Relaxed structures: BaFe4InO7

In BaFe4InO7, every Fe atom was replaced by Cr, Mn, Co or Ni. Each began in the structure of BaFe4InO7, and the atoms and the lattice relaxed within its symmetry.

BaFe4InO7 (F-43m), spin-polarized, not the ground state, unstable to distortion according to a learned potential, relaxed in r2SCAN (VASP):
{"group": "F-43m", "cell": {"a": 8.85}, "sites": [["Ba", "4a", 0, 0, 0], ["Fe", "16e", 0.1354, 0.1354, 0.6354], ["In", "4c", 0.25, 0.25, 0.25], ["O", "4b", 0, 0, 0.5], ["O", "24g", 0.0088, 0.25, 0.25]]}

BaFe4InO7 (F-43m), spin-polarized, not the ground state, unstable to distortion according to a learned potential, relaxed in PBEsol (Quantum ESPRESSO):
{"group": "F-43m", "cell": {"a": 8.801}, "sites": [["Ba", "4a", 0, 0, 0], ["Fe", "16e", 0.133, 0.133, 0.633], ["In", "4c", 0.25, 0.25, 0.25], ["O", "4b", 0, 0, 0.5], ["O", "24g", 0.0077, 0.25, 0.25]]}

BaCr4InO7 (F-43m), spin-polarized, unstable to distortion according to a learned potential, relaxed in PBEsol (Quantum ESPRESSO):
{"group": "F-43m", "cell": {"a": 8.784}, "sites": [["Ba", "4a", 0, 0, 0], ["Cr", "16e", 0.1307, 0.1307, 0.6307], ["In", "4c", 0.25, 0.25, 0.25], ["O", "4b", 0, 0, 0.5], ["O", "24g", 0.0069, 0.25, 0.25]]}

BaMn4InO7 (F-43m), spin-polarized, unstable to distortion according to a learned potential, relaxed in PBEsol (Quantum ESPRESSO):
{"group": "F-43m", "cell": {"a": 8.856}, "sites": [["Ba", "4a", 0, 0, 0], ["In", "4c", 0.25, 0.25, 0.25], ["Mn", "16e", 0.1308, 0.1308, 0.6308], ["O", "4b", 0, 0, 0.5], ["O", "24g", 0.0075, 0.25, 0.25]]}

BaCo4InO7 (F-43m), spin-polarized, relaxed in PBEsol (Quantum ESPRESSO):
{"group": "F-43m", "cell": {"a": 8.69}, "sites": [["Ba", "4a", 0, 0, 0], ["Co", "16e", 0.1299, 0.1299, 0.6299], ["In", "4c", 0.25, 0.25, 0.25], ["O", "4b", 0, 0, 0.5], ["O", "24g", 0.0039, 0.25, 0.25]]}

BaNi4InO7 (F-43m), spin-polarized, relaxed in PBEsol (Quantum ESPRESSO):
{"group": "F-43m", "cell": {"a": 8.668}, "sites": [["Ba", "4a", 0, 0, 0], ["In", "4c", 0.25, 0.25, 0.25], ["Ni", "16e", 0.1284, 0.1284, 0.6284], ["O", "4b", 0, 0, 0.5], ["O", "24g", 0.0034, 0.25, 0.25]]}
